Relaxed structures: Pm-3m YbIn(110) on Pm-3m YbHg(110)

1 cell of YbIn(110) on 1 of YbHg(110), with [001] along [001]; the film is strained by −2.8% and −2.8% in the plane and +1.3% along its normal. The learned potential PET-MAD placed the film on the substrate, for up to three pairs of terminations. DFT then relaxed up to 6 Å on each side of the interface, with the rest of the substrate held and the rest of the film rigid, and the same atoms of each slab alone.

The interface (5 Hg, 5 In and 10 Yb atoms), relaxed in r2SCAN+rVV10:
20
Lattice="3.6372 0 0 0 5.1437 0 0 0 38.4" pbc="T T F"
Yb 0 0.004 6.734
Hg 1.815 2.576 6.935
Hg 1.821 0.004 9.411
Yb 3.636 2.573 9.55
Yb 0 0 12.194
Hg 1.819 2.572 12.194
Yb 3.636 2.562 14.845
Hg 1.818 5.134 14.808
Yb 3.636 5.126 17.44
Hg 1.817 2.554 17.538
Yb 3.636 2.545 20.125
In 1.817 5.116 20.171
In 1.817 2.533 22.832
Yb 3.635 5.105 22.825
Yb 3.635 2.521 25.516
In 1.816 5.093 25.516
Yb 0.002 5.092 28.133
In 1.819 2.518 28.656
In 1.815 5.102 30.836
Yb 0.001 2.53 31.438

The slab of Pm-3m YbHg(110) alone (5 Hg and 5 Yb atoms), relaxed in r2SCAN+rVV10:
10
Lattice="3.6372 0 0 0 5.1437 0 0 0 24" pbc="T T F"
Yb 0 0.004 6.546
Hg 1.815 2.576 6.747
Hg 1.821 0.004 9.222
Yb 3.636 2.573 9.361
Yb 0 0 12.006
Hg 1.819 2.572 12.006
Yb 0 2.57 14.621
Hg 1.819 5.142 14.684
Hg 1.819 2.569 17.166
Yb 0 5.141 17.286

The strained slab of Pm-3m YbIn(110) alone (5 In and 5 Yb atoms), relaxed in r2SCAN+rVV10:
10
Lattice="3.6372 0 0 0 5.1437 0 0 0 25.6" pbc="T T F"
Yb 3.634 2.518 7.323
In 1.816 5.09 7.474
In 1.816 2.497 10.013
Yb 3.634 5.07 10.158
Yb 3.634 2.506 12.769
In 1.815 5.078 12.769
Yb 0.001 5.077 15.386
In 1.818 2.503 15.909
In 1.814 5.087 18.089
Yb 0 2.515 18.691
